Relaxed structures: C2/c BiVO4(010) on R-3m Sb2Te3(0001)

3 cells of BiVO4(010) on 5 of Sb2Te3(0001), with [102] along [10-10]; the film is strained by +2.5% and −1.3% in the plane and −0.4% along its normal. The learned potential PET-MAD placed the film on the substrate, for up to three pairs of terminations. DFT then relaxed up to 6 Å on each side of the interface, with the rest of the substrate held and the rest of the film rigid, and the same atoms of each slab alone.

The interface (24 Bi, 96 O, 30 Sb, 45 Te and 24 V atoms), relaxed in r2SCAN+rVV10:
219
Lattice="0 7.4168 0 -10.7052 -3.7084 0 0 0 67.2" pbc="T T F"
Te -8.559 0 7.367
Te -4.277 0 7.367
Te -10.701 3.709 7.367
Te -6.418 3.709 7.367
Te -2.136 3.709 7.367
Sb -8.56 -2.469 9.058
Sb -10.701 1.239 9.058
Sb -6.419 1.239 9.058
Sb -2.137 1.239 9.058
Sb -4.278 4.948 9.058
Te -10.703 -1.234 11.03
Te -6.421 -1.234 11.03
Te -8.562 2.474 11.03
Te -4.28 2.474 11.03
Te -2.139 6.183 11.03
Sb -8.564 0 12.998
Sb -4.282 0 12.998
Sb 0 0 12.998
Sb -6.423 3.708 12.998
Sb -2.141 3.708 12.998
Te -8.564 -2.472 14.699
Te -6.423 1.236 14.699
Te -2.141 1.236 14.699
Te -4.282 4.944 14.699
Te 0 4.944 14.699
Te -6.423 -1.236 17.728
Te -8.564 2.472 17.728
Te -4.282 2.472 17.728
Te 0 2.472 17.728
Te -2.141 6.181 17.728
Sb -8.564 0 19.429
Sb -4.282 0 19.429
Sb 0 0 19.429
Sb -6.423 3.708 19.429
Sb -2.141 3.708 19.429
Te -8.564 -2.472 21.403
Te -6.423 1.236 21.403
Te -2.141 1.236 21.403
Te -4.282 4.944 21.403
Te 0 4.944 21.403
Sb -6.423 -1.236 23.377
Sb -8.564 2.472 23.377
Sb -4.282 2.472 23.377
Sb 0 2.472 23.377
Sb -2.141 6.181 23.377
Te -8.564 0 25.078
Te -4.282 0 25.078
Te 0 0 25.078
Te -6.423 3.708 25.078
Te -2.141 3.708 25.078
Te -8.564 -2.472 28.107
Te -6.423 1.236 28.107
Te -2.141 1.236 28.107
Te -4.282 4.944 28.107
Te 0 4.944 28.107
Sb -6.423 -1.236 29.808
Sb -8.564 2.472 29.808
Sb -4.282 2.472 29.808
Sb 0 2.472 29.808
Sb -2.141 6.181 29.808
Te -8.547 -0.03 31.804
Te -4.295 -0.01 31.76
Te -0.001 0.006 31.79
Te -6.409 3.694 31.812
Te -2.154 3.714 31.753
Sb -2.121 1.204 33.721
Sb -8.569 -2.493 33.758
Sb -6.422 1.204 33.832
Sb -4.294 4.906 33.765
Sb -0.006 4.923 33.779
Te -0.024 2.441 35.401
Te -2.083 6.215 35.44
Te -6.423 -1.279 35.476
Te -8.593 2.383 35.475
Te -4.285 2.492 35.477
O -9.878 -2.922 38.002
O -3.67 0.28 37.987
O -6.296 0.895 38.004
O -7.228 3.991 38.006
O -0.071 4.095 38.02
O -2.739 4.494 38.013
Bi -4.979 4.268 38.941
Bi -8.541 0.603 38.959
V -4.978 0.58 38.96
Bi -1.41 0.564 38.97
V -8.548 4.27 38.971
V -1.408 4.291 38.984
O -8.235 -1.58 39.802
O -5.326 -0.983 39.796
O -4.618 2.154 39.792
O -8.868 2.705 39.826
O -1.686 2.729 39.836
O -1.12 5.863 39.829
O -10.701 -2.807 40.749
O -2.843 0.245 40.748
O -6.397 3.932 40.746
O -3.568 4.631 40.744
O -9.955 0.245 40.752
O -7.117 0.921 40.752
V -10.337 -1.276 41.59
Bi -6.764 -1.28 41.616
V -6.766 2.432 41.612
Bi -3.195 2.437 41.632
V -3.197 6.141 41.599
Bi -10.333 2.431 41.65
O -9.013 -1.671 42.56
O -4.528 -0.885 42.564
O -5.431 2.042 42.572
O -8.097 2.824 42.58
O -0.949 2.825 42.572
O -1.874 5.75 42.575
O -7.202 0.193 43.677
O -0.065 0.193 43.677
O -9.899 0.959 43.678
O -2.762 0.959 43.678
O -3.633 3.901 43.677
O -6.331 4.668 43.678
V -8.552 0.575 44.641
Bi -4.986 0.573 44.631
V -1.415 0.575 44.641
Bi -8.554 4.282 44.631
V -4.984 4.283 44.641
Bi -1.417 4.282 44.631
O -8.935 -0.889 45.525
O -8.166 2.039 45.526
O -1.029 2.039 45.526
O -5.367 2.819 45.525
O -4.598 5.748 45.526
O -1.798 6.527 45.525
O -6.384 0.183 46.53
O -3.586 0.964 46.534
O -9.952 3.891 46.53
O -2.815 3.891 46.53
O -7.155 4.673 46.534
O -0.018 4.673 46.534
Bi -10.34 -1.273 47.426
V -6.77 -1.278 47.418
V -10.339 2.43 47.418
Bi -6.772 2.436 47.426
V -3.202 2.43 47.418
Bi -3.203 6.144 47.426
O -5.421 -1.662 48.38
O -8.12 -0.892 48.38
O -8.989 2.047 48.38
O -1.852 2.047 48.38
O -4.551 2.816 48.38
O -0.983 6.525 48.38
O -9.899 -2.749 49.44
O -3.633 0.193 49.439
O -6.331 0.959 49.44
O -7.202 3.901 49.439
O -0.065 3.901 49.439
O -2.762 4.668 49.44
Bi -8.554 0.573 50.392
V -4.984 0.575 50.403
Bi -1.417 0.573 50.392
V -8.552 4.283 50.403
Bi -4.986 4.282 50.392
V -1.415 4.283 50.403
O -8.166 -1.669 51.287
O -5.367 -0.889 51.287
O -4.598 2.039 51.287
O -8.935 2.819 51.287
O -1.798 2.819 51.287
O -1.029 5.748 51.287
O -9.952 0.183 52.292
O -2.815 0.183 52.292
O -7.155 0.964 52.295
O -0.018 0.964 52.295
O -6.384 3.891 52.292
O -3.586 4.673 52.295
V -10.339 -1.278 53.179
Bi -6.772 -1.273 53.188
Bi -10.34 2.436 53.188
V -6.77 2.43 53.179
Bi -3.203 2.436 53.188
V -3.202 6.138 53.179
O -8.989 -1.662 54.141
O -4.551 -0.892 54.142
O -5.421 2.047 54.141
O -8.12 2.816 54.142
O -0.983 2.816 54.142
O -1.852 5.755 54.141
O -7.222 0.181 55.238
O -0.085 0.181 55.238
O -9.882 0.97 55.243
O -2.745 0.97 55.243
O -3.654 3.889 55.238
O -6.314 4.678 55.243
V -8.553 0.571 56.205
Bi -4.984 0.576 56.189
V -1.416 0.571 56.205
Bi -8.553 4.284 56.189
V -4.984 4.279 56.205
Bi -1.416 4.284 56.189
O -8.922 -0.935 57.058
O -8.182 2.084 57.062
O -1.045 2.083 57.062
O -5.354 2.773 57.058
O -4.614 5.792 57.062
O -1.785 6.481 57.058
O -10.02 -3.435 58.011
O -6.452 0.274 58.011
O -10.667 0.865 58.019
O -3.53 0.865 58.019
O -2.884 3.982 58.011
O -7.099 4.574 58.019
Bi -10.354 -1.289 58.848
Bi -6.786 2.42 58.848
Bi -3.217 6.128 58.848
V -6.769 -1.283 58.879
V -10.337 2.426 58.879
V -3.2 2.426 58.879
O -5.43 -1.54 59.828
O -8.081 -1.02 59.846
O -8.998 2.169 59.828
O -1.861 2.169 59.828
O -4.513 2.688 59.846
O -0.944 6.397 59.846

The strained slab of C2/c BiVO4(010) alone (24 Bi, 96 O and 24 V atoms), relaxed in r2SCAN+rVV10:
144
Lattice="0 7.4168 0 -10.7052 -3.7084 0 0 0 35.84" pbc="T T F"
O -9.863 -2.853 6.991
O -3.638 0.337 7.026
O -6.295 0.854 6.991
O -7.206 4.045 7.026
O -0.07 4.046 7.026
O -2.727 4.563 6.991
Bi -8.595 0.563 7.993
V -4.995 0.575 7.96
Bi -1.458 0.564 7.993
V -8.563 4.284 7.96
Bi -5.026 4.271 7.993
V -1.427 4.284 7.96
O -5.338 -0.997 8.802
O -8.908 2.711 8.801
O -1.771 2.711 8.801
O -8.265 -1.584 8.852
O -4.697 2.124 8.852
O -1.13 5.832 8.853
O -9.972 0.236 9.771
O -2.835 0.236 9.771
O -7.157 0.914 9.781
O -0.02 0.914 9.781
O -6.404 3.944 9.771
O -3.589 4.622 9.781
V -10.335 -1.287 10.625
Bi -6.777 -1.28 10.643
Bi -10.345 2.428 10.643
V -6.766 2.421 10.625
Bi -3.208 2.428 10.644
V -3.198 6.129 10.624
O -9.011 -1.676 11.599
O -4.525 -0.884 11.584
O -5.442 2.033 11.599
O -8.094 2.825 11.585
O -0.957 2.825 11.585
O -1.874 5.741 11.599
O -7.205 0.192 12.699
O -0.068 0.192 12.699
O -9.902 0.958 12.7
O -2.765 0.958 12.7
O -3.636 3.9 12.699
O -6.334 4.667 12.7
V -8.555 0.574 13.663
Bi -4.989 0.572 13.653
V -1.418 0.574 13.663
Bi -8.557 4.28 13.653
V -4.987 4.282 13.663
Bi -1.42 4.28 13.653
O -8.938 -0.89 14.547
O -8.169 2.038 14.548
O -1.032 2.038 14.548
O -5.37 2.818 14.547
O -4.601 5.747 14.548
O -1.801 6.526 14.547
O -6.387 0.181 15.552
O -3.589 0.963 15.556
O -9.955 3.89 15.552
O -2.818 3.89 15.552
O -7.158 4.671 15.556
O -0.021 4.671 15.556
Bi -10.343 -1.274 16.448
V -6.773 -1.279 16.44
V -10.342 2.429 16.44
Bi -6.775 2.435 16.448
V -3.205 2.429 16.44
Bi -3.206 6.143 16.448
O -5.424 -1.663 17.402
O -8.123 -0.893 17.402
O -8.992 2.045 17.402
O -1.855 2.046 17.402
O -4.554 2.815 17.402
O -0.986 6.524 17.402
O -9.902 -2.75 18.462
O -3.636 0.192 18.46
O -6.334 0.958 18.462
O -7.205 3.9 18.46
O -0.068 3.9 18.46
O -2.765 4.666 18.462
Bi -8.557 0.572 19.414
V -4.987 0.574 19.424
Bi -1.42 0.572 19.414
V -8.555 4.282 19.424
Bi -4.989 4.28 19.414
V -1.418 4.282 19.424
O -8.169 -1.67 20.309
O -5.37 -0.89 20.309
O -4.601 2.038 20.309
O -8.938 2.818 20.309
O -1.801 2.818 20.309
O -1.032 5.747 20.309
O -9.955 0.181 21.314
O -2.818 0.181 21.314
O -7.158 0.963 21.317
O -0.021 0.963 21.317
O -6.387 3.89 21.314
O -3.589 4.671 21.317
V -10.342 -1.279 22.201
Bi -6.775 -1.274 22.21
Bi -10.343 2.435 22.21
V -6.773 2.429 22.201
Bi -3.206 2.435 22.21
V -3.205 6.137 22.201
O -8.992 -1.663 23.163
O -4.554 -0.893 23.163
O -5.424 2.045 23.163
O -8.123 2.815 23.163
O -0.986 2.815 23.163
O -1.855 5.754 23.163
O -7.225 0.179 24.26
O -0.088 0.179 24.26
O -9.885 0.968 24.265
O -2.748 0.968 24.265
O -3.657 3.888 24.26
O -6.317 4.677 24.265
V -8.556 0.57 25.227
Bi -4.987 0.575 25.211
V -1.419 0.57 25.227
Bi -8.556 4.283 25.211
V -4.987 4.278 25.227
Bi -1.419 4.283 25.211
O -8.925 -0.937 26.08
O -8.185 2.082 26.084
O -1.048 2.082 26.084
O -5.357 2.772 26.08
O -4.617 5.791 26.084
O -1.788 6.48 26.08
O -10.023 -3.436 27.032
O -6.455 0.273 27.032
O -10.67 0.864 27.041
O -3.533 0.864 27.041
O -2.886 3.981 27.032
O -7.101 4.573 27.041
Bi -10.357 -1.29 27.87
V -6.772 -1.284 27.901
V -10.34 2.425 27.901
Bi -6.789 2.419 27.87
V -3.203 2.425 27.901
Bi -3.221 6.127 27.87
O -5.433 -1.541 28.85
O -8.084 -1.021 28.867
O -9.001 2.168 28.85
O -1.864 2.168 28.85
O -4.516 2.687 28.867
O -0.947 6.396 28.867

The interface (24 Bi, 96 O, 30 Sb, 45 Te and 24 V atoms), relaxed in r2SCAN+rVV10:
219
Lattice="0 7.4168 0 -10.7052 -3.7084 0 0 0 67.2" pbc="T T F"
Te -8.559 0 7.189
Te -4.277 0 7.189
Te -10.701 3.709 7.189
Te -6.418 3.709 7.189
Te -2.136 3.709 7.189
Sb -8.56 -2.469 8.881
Sb -10.701 1.239 8.881
Sb -6.419 1.239 8.881
Sb -2.137 1.239 8.881
Sb -4.278 4.948 8.881
Te -10.703 -1.234 10.853
Te -6.421 -1.234 10.853
Te -8.562 2.474 10.853
Te -4.28 2.474 10.853
Te -2.139 6.183 10.853
Sb -8.564 0 12.82
Sb -4.282 0 12.82
Sb 0 0 12.82
Sb -6.423 3.708 12.82
Sb -2.141 3.708 12.82
Te -8.564 -2.472 14.521
Te -6.423 1.236 14.521
Te -2.141 1.236 14.521
Te -4.282 4.944 14.521
Te 0 4.944 14.521
Te -6.423 -1.236 17.55
Te -8.564 2.472 17.55
Te -4.282 2.472 17.55
Te 0 2.472 17.55
Te -2.141 6.181 17.55
Sb -8.564 0 19.252
Sb -4.282 0 19.252
Sb 0 0 19.252
Sb -6.423 3.708 19.252
Sb -2.141 3.708 19.252
Te -8.564 -2.472 21.225
Te -6.423 1.236 21.225
Te -2.141 1.236 21.225
Te -4.282 4.944 21.225
Te 0 4.944 21.225
Sb -6.423 -1.236 23.199
Sb -8.564 2.472 23.199
Sb -4.282 2.472 23.199
Sb 0 2.472 23.199
Sb -2.141 6.181 23.199
Te -8.564 0 24.9
Te -4.282 0 24.9
Te 0 0 24.9
Te -6.423 3.708 24.9
Te -2.141 3.708 24.9
Te -8.564 -2.472 27.929
Te -6.423 1.236 27.929
Te -2.141 1.236 27.929
Te -4.282 4.944 27.929
Te 0 4.944 27.929
Sb -6.423 -1.236 29.63
Sb -8.564 2.472 29.63
Sb -4.282 2.472 29.63
Sb 0 2.472 29.63
Sb -2.141 6.181 29.63
Te -8.584 -0.015 31.606
Te -4.252 -0.013 31.593
Te -6.416 3.72 31.589
Te -2.126 3.675 31.634
Te -0.028 7.377 31.638
Sb -8.552 -2.504 33.584
Sb -10.685 1.199 33.64
Sb -6.427 1.216 33.562
Sb -2.154 1.198 33.64
Sb -4.308 4.906 33.575
Te -6.443 -1.236 35.206
Te -10.681 -1.312 35.323
Te -8.49 2.426 35.272
Te -4.347 2.462 35.289
Te -2.142 6.125 35.318
O -3.027 0.897 37.873
O -10.201 0.952 37.853
O -6.608 4.605 37.903
O -5.943 -0.178 38.1
O -2.382 3.543 38.056
O -9.558 3.585 38.078
Bi -9.774 -1.799 38.943
Bi -6.189 1.89 38.946
V -9.816 2.113 38.92
V -2.661 2.088 38.915
Bi -2.614 5.592 38.931
V -6.232 -1.631 38.96
O -8.301 1.59 39.732
O -1.147 1.591 39.746
O -4.713 5.289 39.77
O -7.702 -1.338 39.906
O -4.135 2.374 39.867
O -0.578 6.082 39.885
O -9.452 -3.127 40.767
O -10.213 -0.196 40.804
O -3.076 -0.191 40.8
O -5.882 0.597 40.771
O -6.642 3.505 40.789
O -2.307 4.28 40.767
Bi -8.051 0.191 41.7
V -4.458 0.203 41.73
Bi -0.913 0.187 41.706
V -8.027 3.914 41.722
Bi -4.479 3.894 41.699
V -0.891 3.91 41.735
O -7.666 -2.098 42.644
O -4.868 -1.213 42.608
O -4.097 1.608 42.648
O -8.435 2.504 42.606
O -1.298 2.494 42.615
O -0.532 5.322 42.648
O -10.218 -3.122 43.675
O -9.447 -0.195 43.671
O -2.31 -0.195 43.671
O -6.65 0.587 43.675
O -5.879 3.514 43.671
O -3.081 4.295 43.675
V -9.834 -1.656 44.559
Bi -6.267 -1.65 44.567
Bi -9.835 2.059 44.567
V -6.265 2.053 44.559
Bi -2.698 2.059 44.567
V -2.697 5.761 44.559
O -8.484 -2.039 45.52
O -4.046 -1.269 45.521
O -4.916 1.669 45.52
O -7.615 2.439 45.521
O -0.478 2.439 45.521
O -1.347 5.378 45.52
O -6.697 -0.184 46.579
O -9.394 0.582 46.581
O -2.257 0.582 46.581
O -10.265 3.524 46.579
O -3.129 3.524 46.579
O -5.826 4.29 46.581
V -8.047 0.197 47.543
Bi -4.481 0.196 47.533
V -0.91 0.198 47.543
Bi -8.049 3.904 47.533
V -4.479 3.906 47.543
Bi -0.912 3.904 47.533
O -8.43 -1.266 48.428
O -7.661 1.662 48.428
O -0.524 1.662 48.428
O -4.862 2.442 48.428
O -4.093 5.37 48.428
O -1.294 6.15 48.428
O -5.879 -0.195 49.433
O -10.218 0.587 49.436
O -3.081 0.587 49.436
O -9.447 3.514 49.433
O -2.31 3.514 49.433
O -6.65 4.295 49.436
V -6.265 -1.656 50.32
Bi -9.835 -1.65 50.328
V -9.834 2.053 50.32
Bi -6.267 2.059 50.328
V -2.697 2.053 50.32
Bi -2.698 5.767 50.328
O -7.615 -1.269 51.282
O -8.484 1.669 51.282
O -1.347 1.669 51.282
O -4.046 2.439 51.282
O -4.916 5.378 51.282
O -0.478 6.148 51.282
O -9.394 -3.126 52.342
O -10.265 -0.184 52.341
O -3.129 -0.184 52.341
O -5.826 0.582 52.342
O -6.697 3.524 52.341
O -2.257 4.29 52.342
Bi -8.049 0.196 53.295
V -4.479 0.197 53.305
Bi -0.912 0.196 53.295
V -8.047 3.906 53.305
Bi -4.481 3.904 53.295
V -0.91 3.906 53.305
O -7.661 -2.046 54.19
O -4.862 -1.266 54.189
O -4.093 1.662 54.19
O -8.43 2.442 54.189
O -1.294 2.442 54.189
O -0.524 5.37 54.19
O -10.219 -3.063 55.249
O -9.449 -0.246 55.208
O -2.312 -0.246 55.208
O -6.65 0.645 55.249
O -5.881 3.462 55.208
O -3.082 4.354 55.249
V -9.808 -1.651 56.127
V -6.239 2.057 56.127
V -2.671 5.766 56.127
Bi -6.264 -1.669 56.171
Bi -9.833 2.039 56.171
Bi -2.696 2.039 56.171
O -8.429 -2.057 57.056
O -4.098 -1.261 57.084
O -4.861 1.651 57.056
O -7.667 2.448 57.084
O -0.53 2.448 57.084
O -1.292 5.36 57.056
O -9.475 0.506 57.974
O -2.339 0.506 57.974
O -5.907 4.215 57.974
O -6.503 -0.279 58.125
O -10.071 3.43 58.125
O -2.934 3.43 58.125
Bi -4.401 0.014 58.908
Bi -7.969 3.722 58.908
Bi -0.833 3.722 58.908
V -8.02 0.226 58.952
V -0.884 0.226 58.952
V -4.452 3.935 58.952
O -7.748 1.696 59.79
O -0.612 1.696 59.79
O -4.18 5.405 59.79
O -8.4 -0.943 60.003
O -4.832 2.765 60.003
O -1.264 6.474 60.003

The strained slab of C2/c BiVO4(010) alone (24 Bi, 96 O and 24 V atoms), relaxed in r2SCAN+rVV10:
144
Lattice="0 7.4168 0 -10.7052 -3.7084 0 0 0 35.84" pbc="T T F"
O -5.923 -0.554 6.856
O -9.491 3.154 6.856
O -2.354 3.154 6.856
O -10.153 0.516 7.069
O -3.016 0.516 7.069
O -6.585 4.224 7.069
V -6.299 -1.725 7.905
Bi -9.916 -1.507 7.946
V -9.867 1.984 7.905
V -2.731 1.984 7.905
Bi -6.348 2.201 7.946
Bi -2.78 5.91 7.946
O -7.812 -1.214 8.74
O -4.243 2.495 8.74
O -0.675 6.203 8.74
O -8.395 1.705 8.87
O -1.259 1.705 8.87
O -4.827 5.413 8.87
O -9.452 -3.139 9.793
O -10.214 -0.23 9.763
O -3.077 -0.23 9.763
O -5.884 0.569 9.793
O -6.646 3.479 9.763
O -2.315 4.278 9.793
Bi -8.048 0.177 10.682
V -4.503 0.163 10.722
Bi -0.911 0.177 10.682
V -8.072 3.871 10.722
Bi -4.479 3.885 10.682
V -0.935 3.871 10.722
O -7.66 -2.131 11.597
O -4.863 -1.241 11.639
O -4.091 1.577 11.597
O -8.432 2.467 11.639
O -1.295 2.467 11.639
O -0.523 5.285 11.597
O -10.218 -3.151 12.667
O -9.447 -0.224 12.664
O -2.31 -0.224 12.664
O -6.649 0.557 12.667
O -5.878 3.484 12.664
O -3.081 4.266 12.667
V -9.834 -1.685 13.551
Bi -6.266 -1.68 13.56
Bi -9.835 2.029 13.56
V -6.265 2.023 13.551
Bi -2.698 2.029 13.56
V -2.697 5.731 13.551
O -8.484 -2.069 14.513
O -4.046 -1.299 14.513
O -4.916 1.64 14.513
O -7.614 2.409 14.513
O -0.478 2.409 14.513
O -1.347 5.348 14.513
O -6.697 -0.214 15.572
O -9.394 0.552 15.573
O -2.257 0.552 15.573
O -10.265 3.495 15.572
O -3.128 3.495 15.572
O -5.825 4.261 15.573
V -8.047 0.168 16.536
Bi -4.48 0.166 16.526
V -0.91 0.168 16.536
Bi -8.049 3.875 16.526
V -4.478 3.876 16.536
Bi -0.912 3.875 16.526
O -8.43 -1.296 17.42
O -7.661 1.632 17.421
O -0.524 1.632 17.421
O -4.862 2.412 17.42
O -4.093 5.341 17.421
O -1.293 6.121 17.42
O -5.878 -0.224 18.425
O -10.218 0.557 18.429
O -3.081 0.557 18.429
O -9.447 3.484 18.425
O -2.31 3.484 18.425
O -6.649 4.266 18.429
Bi -9.835 -1.68 19.321
V -6.265 -1.685 19.313
V -9.834 2.023 19.313
Bi -6.266 2.029 19.321
V -2.697 2.023 19.313
Bi -2.698 5.737 19.321
O -7.614 -1.299 20.275
O -8.484 1.64 20.275
O -1.347 1.64 20.275
O -4.046 2.409 20.275
O -4.916 5.348 20.275
O -0.478 6.118 20.275
O -9.394 -3.156 21.335
O -10.265 -0.214 21.334
O -3.128 -0.214 21.334
O -5.825 0.552 21.335
O -6.697 3.495 21.334
O -2.257 4.261 21.335
Bi -8.049 0.166 22.287
V -4.478 0.168 22.298
Bi -0.912 0.166 22.287
V -8.047 3.876 22.298
Bi -4.48 3.875 22.287
V -0.91 3.876 22.298
O -7.661 -2.076 23.182
O -4.862 -1.296 23.182
O -4.093 1.632 23.182
O -8.43 2.412 23.182
O -1.293 2.412 23.182
O -0.524 5.341 23.182
O -10.218 -3.093 24.242
O -9.449 -0.276 24.201
O -2.312 -0.276 24.201
O -6.65 0.615 24.242
O -5.88 3.433 24.201
O -3.081 4.324 24.242
V -9.807 -1.681 25.12
V -6.239 2.028 25.12
V -2.671 5.736 25.12
Bi -6.264 -1.699 25.164
Bi -9.832 2.009 25.164
Bi -2.696 2.009 25.164
O -8.429 -2.087 26.048
O -4.86 1.622 26.048
O -1.292 5.33 26.048
O -4.098 -1.29 26.077
O -7.667 2.418 26.077
O -0.53 2.418 26.077
O -9.475 0.477 26.967
O -2.338 0.477 26.967
O -5.907 4.185 26.967
O -6.502 -0.308 27.118
O -10.071 3.4 27.118
O -2.934 3.4 27.118
Bi -4.401 -0.016 27.9
V -8.02 0.196 27.945
V -0.883 0.197 27.945
Bi -7.969 3.693 27.9
Bi -0.832 3.693 27.9
V -4.452 3.905 27.945
O -7.748 1.667 28.782
O -0.611 1.667 28.782
O -4.18 5.375 28.782
O -8.4 -0.973 28.996
O -4.832 2.735 28.996
O -1.263 6.444 28.996
